Relaxed surfaces of Tl2In2Se3 (P21/c)

Miller indices refer to the conventional cell with roughly a = 10.4 Å, b = 6.8 Å, c = 12.6 Å, beta = 116.0°. A slab's termination, or an adsorbate's site, needn't be the most stable one. Unless it was free, the lattice is the bulk crystal's, which may come from another functional.

A (102) slab (24 In, 36 Se and 24 Tl atoms), relaxed in r2SCAN+rVV10:
84
Lattice="6.8824 0 0 0 28.9536 0 0 0 24.9785" pbc="T T F"
Se 6.004 2.868 7.117
Se 4.319 17.345 7.117
Se 3.877 7.97 7.162
Se 6.069 12.615 7.164
Se 6.446 22.447 7.162
Se 4.254 27.092 7.164
Tl 1.021 9.936 7.321
Tl 1.815 13.9 7.32
Tl 2.421 24.413 7.321
Tl 1.627 28.376 7.32
In 1.389 3.494 7.903
In 2.052 17.971 7.903
In 2.442 6.082 7.953
In 0.999 20.559 7.953
Tl 5.613 0.412 8.981
Tl 4.711 14.889 8.981
In 5.333 11.325 9.239
In 4.991 25.802 9.239
Se 2.786 1.779 9.261
Tl 4.907 4.497 9.29
In 5.344 8.502 9.312
Se 2.666 11.612 9.334
Se 0.655 16.256 9.261
Tl 5.417 18.974 9.29
In 4.98 22.979 9.312
Se 0.775 26.088 9.334
Se 0.384 6.661 9.506
Se 3.058 21.138 9.506
Se 6.368 2.891 11.389
Se 3.983 7.752 11.445
Se 3.956 17.368 11.389
Se 6.341 22.229 11.445
In 1.49 1.167 11.494
Tl 1.361 9.176 11.499
Se 6.12 12.483 11.461
In 1.842 12.854 11.502
In 1.951 15.644 11.494
Tl 2.08 23.653 11.499
Se 4.204 26.96 11.461
In 1.599 27.331 11.502
Tl 2.058 4.909 11.602
Tl 1.383 19.386 11.602
Tl 4.824 14.398 13.376
Tl 5.499 28.875 13.376
In 4.931 3.663 13.485
In 5.04 6.453 13.476
Se 0.763 6.824 13.517
Tl 5.521 10.131 13.479
Se 2.9 11.555 13.534
In 5.392 18.14 13.485
In 5.284 20.93 13.476
Se 2.679 21.3 13.517
Tl 4.802 24.608 13.479
Se 0.541 26.032 13.534
Se 2.927 1.94 13.589
Se 0.514 16.416 13.589
Se 6.499 12.646 15.473
Se 3.825 27.123 15.473
Se 4.216 7.696 15.645
Se 6.107 22.172 15.645
Tl 1.466 0.333 15.688
Se 6.227 3.051 15.717
In 1.55 7.982 15.74
In 1.539 10.805 15.667
Tl 1.976 14.81 15.688
Se 4.096 17.528 15.717
In 1.891 22.459 15.74
In 1.903 25.282 15.667
Tl 2.172 4.418 15.998
Tl 1.27 18.895 15.998
In 4.441 13.225 17.025
In 5.883 27.702 17.025
In 4.83 1.336 17.075
In 5.494 15.813 17.075
Tl 5.068 5.408 17.658
Tl 5.862 9.371 17.657
Tl 5.256 19.884 17.658
Tl 4.462 23.848 17.657
Se 0.813 6.692 17.814
Se 3.005 11.337 17.816
Se 2.628 21.169 17.814
Se 0.436 25.814 17.816
Se 2.563 1.962 17.861
Se 0.878 16.439 17.861
